Relaxed structures from a DFT study of SiCl4 adsorbed on Ru(0001), with a quarter layer of O in hcp hollows (2×2)

They can include metastable forms and reference structures, such as a clean host or a free molecule. Learned potentials proposed many of the starting structures, and made any amorphous part.

A slab (Cl4O4Ru64Si), relaxed in r2SCAN+rVV10 with the first 32 atoms held:
73
Lattice="10.788 0 0 -5.394 9.3427 0 0 0 28" pbc="T T F"
Ru 0 1.557 5
Ru 2.697 1.557 5
Ru 5.394 1.557 5
Ru 8.091 1.557 5
Ru -1.349 3.893 5
Ru 1.349 3.893 5
Ru 4.045 3.893 5
Ru 6.743 3.893 5
Ru -2.697 6.229 5
Ru 0 6.229 5
Ru 2.697 6.229 5
Ru 5.394 6.229 5
Ru -4.045 8.564 5
Ru -1.349 8.564 5
Ru 1.349 8.564 5
Ru 4.045 8.564 5
Ru 1.349 0.779 7.126
Ru 4.045 0.779 7.126
Ru 6.743 0.779 7.126
Ru 9.44 0.779 7.126
Ru 0 3.114 7.126
Ru 2.697 3.114 7.126
Ru 5.394 3.114 7.126
Ru 8.091 3.114 7.126
Ru -1.349 5.45 7.126
Ru 1.349 5.45 7.126
Ru 4.045 5.45 7.126
Ru 6.743 5.45 7.126
Ru -2.697 7.786 7.126
Ru 0 7.786 7.126
Ru 2.697 7.786 7.126
Ru 5.394 7.786 7.126
Ru 5.405 1.546 9.226
Ru 0.001 1.553 9.233
Ru -1.329 3.89 9.227
Ru 6.726 3.905 9.25
Ru -2.694 6.235 9.224
Ru 0.012 6.211 9.249
Ru 2.7 6.217 9.225
Ru -4.06 8.583 9.231
Ru -1.338 8.586 9.241
Ru 2.708 1.529 9.261
Ru 8.101 1.538 9.272
Ru 1.335 3.909 9.266
Ru 4.076 3.904 9.28
Ru 5.403 6.205 9.278
Ru 1.364 8.542 9.282
Ru 4.02 8.563 9.267
Ru 8.097 3.124 11.249
Ru 6.823 0.725 11.327
Ru 2.703 3.107 11.297
Ru -0.006 3.22 11.314
Ru 5.416 3.205 11.344
Ru -1.346 5.39 11.29
Ru 1.252 5.373 11.336
Ru 6.77 5.438 11.348
Ru -0.041 7.747 11.321
Ru -2.711 7.83 11.252
Ru 5.411 7.777 11.303
Ru 1.42 0.75 11.364
Ru 9.35 0.728 11.395
Ru 4.007 0.759 11.388
Ru 4.152 5.371 11.357
Ru 2.695 7.827 11.405
O -0.038 1.653 12.438
O 5.513 1.576 12.473
O 2.673 6.087 12.462
O -2.476 5.304 13.104
Cl 2.725 1.654 13.304
Cl 4.192 8.456 13.314
Si -2.408 6.93 13.371
Cl -0.298 7.438 13.828
Cl -3.346 7.394 15.127

A slab (Cl4O4Ru64Si), relaxed in r2SCAN+rVV10 with the first 32 atoms held:
73
Lattice="10.788 0 0 -5.394 9.3427 0 0 0 28" pbc="T T F"
Ru 0 1.557 5
Ru 2.697 1.557 5
Ru 5.394 1.557 5
Ru 8.091 1.557 5
Ru -1.349 3.893 5
Ru 1.349 3.893 5
Ru 4.045 3.893 5
Ru 6.743 3.893 5
Ru -2.697 6.229 5
Ru 0 6.229 5
Ru 2.697 6.229 5
Ru 5.394 6.229 5
Ru -4.045 8.564 5
Ru -1.349 8.564 5
Ru 1.349 8.564 5
Ru 4.045 8.564 5
Ru 1.349 0.779 7.126
Ru 4.045 0.779 7.126
Ru 6.743 0.779 7.126
Ru 9.44 0.779 7.126
Ru 0 3.114 7.126
Ru 2.697 3.114 7.126
Ru 5.394 3.114 7.126
Ru 8.091 3.114 7.126
Ru -1.349 5.45 7.126
Ru 1.349 5.45 7.126
Ru 4.045 5.45 7.126
Ru 6.743 5.45 7.126
Ru -2.697 7.786 7.126
Ru 0 7.786 7.126
Ru 2.697 7.786 7.126
Ru 5.394 7.786 7.126
Ru 0.012 1.548 9.226
Ru 2.727 1.557 9.241
Ru 5.395 1.566 9.233
Ru -1.336 3.904 9.228
Ru 1.338 3.906 9.248
Ru -2.698 6.225 9.235
Ru 2.697 6.23 9.224
Ru -4.035 8.532 9.229
Ru 8.099 1.532 9.252
Ru 4.041 3.909 9.282
Ru 6.727 3.907 9.273
Ru 0.009 6.207 9.266
Ru 5.385 6.207 9.27
Ru -1.372 8.584 9.256
Ru 1.375 8.577 9.279
Ru 4.028 8.58 9.276
Ru 8.101 3.112 11.246
Ru 1.39 0.735 11.252
Ru 6.842 0.747 11.348
Ru 9.442 0.807 11.348
Ru -0.051 3.142 11.292
Ru 2.645 3.095 11.322
Ru 5.389 3.204 11.33
Ru -1.25 5.387 11.315
Ru 1.241 5.411 11.331
Ru -0.008 7.798 11.295
Ru 5.394 7.808 11.304
Ru 4.005 0.757 11.388
Ru 4.085 5.422 11.406
Ru 6.653 5.4 11.398
Ru -2.687 7.854 11.367
Ru 2.677 7.901 11.354
O -2.626 6.135 12.436
O 5.477 1.635 12.472
O 2.572 6.265 12.471
O -0.69 2.202 13.103
Cl 5.385 6.419 13.317
Cl -1.267 8.536 13.302
Si 0.754 1.451 13.371
Cl 2.247 3.018 13.832
Cl 0.681 0.4 15.122

A slab (Cl4O4Ru64Si), relaxed in rev-vdW-DF2 with the first 32 atoms held:
73
Lattice="10.8452 0 0 -5.4226 9.3922 0 0 0 28.1484" pbc="T T F"
Ru 0 1.565 5.027
Ru 2.711 1.565 5.027
Ru 5.423 1.565 5.027
Ru 8.134 1.565 5.027
Ru -1.356 3.914 5.027
Ru 1.356 3.914 5.027
Ru 4.066 3.914 5.027
Ru 6.779 3.914 5.027
Ru -2.711 6.262 5.027
Ru 0 6.262 5.027
Ru 2.711 6.262 5.027
Ru 5.423 6.262 5.027
Ru -4.066 8.609 5.027
Ru -1.356 8.609 5.027
Ru 1.356 8.609 5.027
Ru 4.066 8.609 5.027
Ru 1.356 0.783 7.164
Ru 4.066 0.783 7.164
Ru 6.779 0.783 7.164
Ru 9.49 0.783 7.164
Ru 0 3.131 7.164
Ru 2.711 3.131 7.164
Ru 5.423 3.131 7.164
Ru 8.134 3.131 7.164
Ru -1.356 5.479 7.164
Ru 1.356 5.479 7.164
Ru 4.066 5.479 7.164
Ru 6.779 5.479 7.164
Ru -2.711 7.827 7.164
Ru 0 7.827 7.164
Ru 2.711 7.827 7.164
Ru 5.423 7.827 7.164
Ru 2.716 1.541 9.325
Ru 8.138 1.538 9.317
Ru 0.007 1.562 9.265
Ru 5.429 1.562 9.265
Ru -1.329 3.924 9.319
Ru 1.333 3.926 9.322
Ru 4.092 3.922 9.324
Ru 6.754 3.927 9.316
Ru 0.003 6.234 9.318
Ru 5.427 6.234 9.318
Ru -2.705 6.258 9.265
Ru 2.717 6.258 9.266
Ru -4.041 8.621 9.32
Ru -1.38 8.625 9.316
Ru 1.382 8.62 9.317
Ru 4.044 8.623 9.314
Ru 8.133 3.131 11.327
Ru -0.001 7.828 11.326
Ru 5.421 7.828 11.327
Ru 1.432 0.724 11.417
Ru 4 0.729 11.415
Ru 6.862 0.734 11.422
Ru 9.414 0.74 11.421
Ru 2.71 3.139 11.375
Ru -0.013 3.217 11.416
Ru 5.435 3.218 11.415
Ru -1.275 5.432 11.422
Ru 1.273 5.446 11.412
Ru 4.159 5.44 11.414
Ru 6.707 5.438 11.421
Ru -2.712 7.911 11.423
Ru 2.71 7.915 11.419
O 0.006 1.562 12.557
O 5.429 1.563 12.556
O -2.705 6.258 12.567
O 2.718 6.256 12.551
Cl 2.714 2.823 13.978
Cl 1.006 5.462 15.187
Cl 4.377 5.476 15.217
Si 2.695 4.361 15.396
Cl 2.682 3.412 17.194

A slab (Cl4O4Ru64Si), relaxed in vdW-DF2 with the first 32 atoms held:
73
Lattice="11.1785 0 0 -5.5893 9.6809 0 0 0 29.0136" pbc="T T F"
Ru 0 1.613 5.181
Ru 2.795 1.613 5.181
Ru 5.589 1.613 5.181
Ru 8.384 1.613 5.181
Ru -1.398 4.034 5.181
Ru 1.398 4.034 5.181
Ru 4.191 4.034 5.181
Ru 6.987 4.034 5.181
Ru -2.795 6.455 5.181
Ru 0 6.455 5.181
Ru 2.795 6.455 5.181
Ru 5.589 6.455 5.181
Ru -4.191 8.874 5.181
Ru -1.398 8.874 5.181
Ru 1.398 8.874 5.181
Ru 4.191 8.874 5.181
Ru 1.398 0.807 7.384
Ru 4.191 0.807 7.384
Ru 6.987 0.807 7.384
Ru 9.782 0.807 7.384
Ru 0 3.227 7.384
Ru 2.795 3.227 7.384
Ru 5.589 3.227 7.384
Ru 8.384 3.227 7.384
Ru -1.398 5.647 7.384
Ru 1.398 5.647 7.384
Ru 4.191 5.647 7.384
Ru 6.987 5.647 7.384
Ru -2.795 8.068 7.384
Ru 0 8.068 7.384
Ru 2.795 8.068 7.384
Ru 5.589 8.068 7.384
Ru 0.006 1.61 9.543
Ru 5.595 1.61 9.542
Ru -2.789 6.451 9.542
Ru 2.8 6.451 9.543
Ru 2.799 1.583 9.615
Ru 8.388 1.58 9.609
Ru -1.366 4.047 9.609
Ru 1.369 4.049 9.609
Ru 4.222 4.045 9.613
Ru 6.956 4.051 9.605
Ru 0.003 6.421 9.607
Ru 5.594 6.421 9.608
Ru -4.16 8.888 9.61
Ru -1.427 8.892 9.605
Ru 1.429 8.888 9.608
Ru 4.162 8.891 9.604
Ru 2.793 3.233 11.694
Ru 8.382 3.227 11.668
Ru -0.001 8.069 11.667
Ru 5.587 8.069 11.667
Ru 1.49 0.744 11.775
Ru 4.108 0.749 11.773
Ru 7.084 0.75 11.78
Ru 9.692 0.756 11.779
Ru -0.01 3.33 11.773
Ru 5.597 3.33 11.773
Ru -1.303 5.592 11.779
Ru 1.302 5.603 11.768
Ru 4.296 5.597 11.771
Ru 6.9 5.599 11.778
Ru -2.796 8.168 11.779
Ru 2.793 8.17 11.778
O 0.009 1.612 12.9
O 5.593 1.612 12.9
O 2.802 6.444 12.895
O -2.788 6.45 12.908
Cl 2.804 2.976 14.752
Cl 1.044 5.693 15.717
Cl 4.429 5.753 15.785
Si 2.75 4.606 16.055
Cl 2.724 3.857 17.968

A slab (Cl4O4Ru64Si), relaxed in rev-vdW-DF2 with the first 32 atoms held:
73
Lattice="10.8452 0 0 -5.4226 9.3922 0 0 0 28.1484" pbc="T T F"
Ru 0 1.565 5.027
Ru 2.711 1.565 5.027
Ru 5.423 1.565 5.027
Ru 8.134 1.565 5.027
Ru -1.356 3.914 5.027
Ru 1.356 3.914 5.027
Ru 4.066 3.914 5.027
Ru 6.779 3.914 5.027
Ru -2.711 6.262 5.027
Ru 0 6.262 5.027
Ru 2.711 6.262 5.027
Ru 5.423 6.262 5.027
Ru -4.066 8.609 5.027
Ru -1.356 8.609 5.027
Ru 1.356 8.609 5.027
Ru 4.066 8.609 5.027
Ru 1.356 0.783 7.164
Ru 4.066 0.783 7.164
Ru 6.779 0.783 7.164
Ru 9.49 0.783 7.164
Ru 0 3.131 7.164
Ru 2.711 3.131 7.164
Ru 5.423 3.131 7.164
Ru 8.134 3.131 7.164
Ru -1.356 5.479 7.164
Ru 1.356 5.479 7.164
Ru 4.066 5.479 7.164
Ru 6.779 5.479 7.164
Ru -2.711 7.827 7.164
Ru 0 7.827 7.164
Ru 2.711 7.827 7.164
Ru 5.423 7.827 7.164
Ru 8.141 1.542 9.301
Ru 0.012 1.556 9.274
Ru 2.741 1.566 9.289
Ru 5.424 1.573 9.28
Ru -1.344 3.924 9.278
Ru 1.346 3.926 9.297
Ru 4.062 3.929 9.33
Ru 6.764 3.926 9.321
Ru 0.009 6.24 9.312
Ru 5.413 6.242 9.318
Ru -2.712 6.258 9.284
Ru 2.712 6.263 9.273
Ru -4.056 8.578 9.278
Ru -1.378 8.629 9.303
Ru 1.382 8.623 9.325
Ru 4.05 8.625 9.324
Ru 1.399 0.739 11.312
Ru 8.143 3.129 11.309
Ru 4.029 0.763 11.447
Ru 6.878 0.751 11.408
Ru 9.498 0.812 11.406
Ru 2.661 3.112 11.384
Ru -0.049 3.155 11.352
Ru 5.419 3.219 11.391
Ru -1.257 5.416 11.377
Ru 1.252 5.443 11.39
Ru -0.006 7.838 11.356
Ru -2.702 7.893 11.425
Ru 2.69 7.937 11.412
Ru 5.422 7.851 11.366
Ru 4.108 5.449 11.465
Ru 6.691 5.427 11.456
O 5.508 1.643 12.541
O -2.641 6.167 12.506
O 2.591 6.296 12.542
O -0.688 2.221 13.172
Si 0.763 1.449 13.444
Cl 5.413 6.466 13.377
Cl -1.26 8.575 13.359
Cl 2.28 3.043 13.884
Cl 0.696 0.425 15.229

A slab (Cl4O4Ru64Si), relaxed in vdW-DF2 with the first 32 atoms held:
73
Lattice="11.1785 0 0 -5.5893 9.6809 0 0 0 29.0136" pbc="T T F"
Ru 0 1.613 5.181
Ru 2.795 1.613 5.181
Ru 5.589 1.613 5.181
Ru 8.384 1.613 5.181
Ru -1.398 4.034 5.181
Ru 1.398 4.034 5.181
Ru 4.191 4.034 5.181
Ru 6.987 4.034 5.181
Ru -2.795 6.455 5.181
Ru 0 6.455 5.181
Ru 2.795 6.455 5.181
Ru 5.589 6.455 5.181
Ru -4.191 8.874 5.181
Ru -1.398 8.874 5.181
Ru 1.398 8.874 5.181
Ru 4.191 8.874 5.181
Ru 1.398 0.807 7.384
Ru 4.191 0.807 7.384
Ru 6.987 0.807 7.384
Ru 9.782 0.807 7.384
Ru 0 3.227 7.384
Ru 2.795 3.227 7.384
Ru 5.589 3.227 7.384
Ru 8.384 3.227 7.384
Ru -1.398 5.647 7.384
Ru 1.398 5.647 7.384
Ru 4.191 5.647 7.384
Ru 6.987 5.647 7.384
Ru -2.795 8.068 7.384
Ru 0 8.068 7.384
Ru 2.795 8.068 7.384
Ru 5.589 8.068 7.384
Ru 2.796 6.455 9.55
Ru 0.017 1.603 9.564
Ru 2.823 1.613 9.579
Ru 5.588 1.622 9.559
Ru 8.393 1.588 9.585
Ru -1.386 4.047 9.562
Ru 1.383 4.047 9.586
Ru 6.966 4.05 9.607
Ru 4.184 4.052 9.623
Ru 0.012 6.428 9.603
Ru 5.578 6.433 9.607
Ru -2.798 6.453 9.562
Ru -4.183 8.845 9.563
Ru -1.422 8.894 9.591
Ru 1.428 8.886 9.617
Ru 4.174 8.895 9.612
Ru 8.387 3.226 11.643
Ru 1.46 0.752 11.678
Ru 2.743 3.207 11.725
Ru -0.055 3.272 11.709
Ru 5.584 3.339 11.741
Ru -1.287 5.569 11.727
Ru 1.274 5.592 11.748
Ru -0.006 8.078 11.696
Ru 5.589 8.096 11.707
Ru 4.139 0.779 11.79
Ru 7.109 0.773 11.759
Ru 9.774 0.829 11.758
Ru 4.245 5.609 11.812
Ru 6.883 5.584 11.801
Ru -2.789 8.151 11.768
Ru 2.781 8.205 11.768
O -2.728 6.363 12.825
O 5.675 1.691 12.862
O 2.666 6.494 12.864
O -0.599 2.258 13.574
Cl -1.238 8.809 13.824
Si 0.839 1.477 13.885
Cl 5.575 6.781 13.85
Cl 2.367 3.083 14.362
Cl 0.731 0.409 15.667
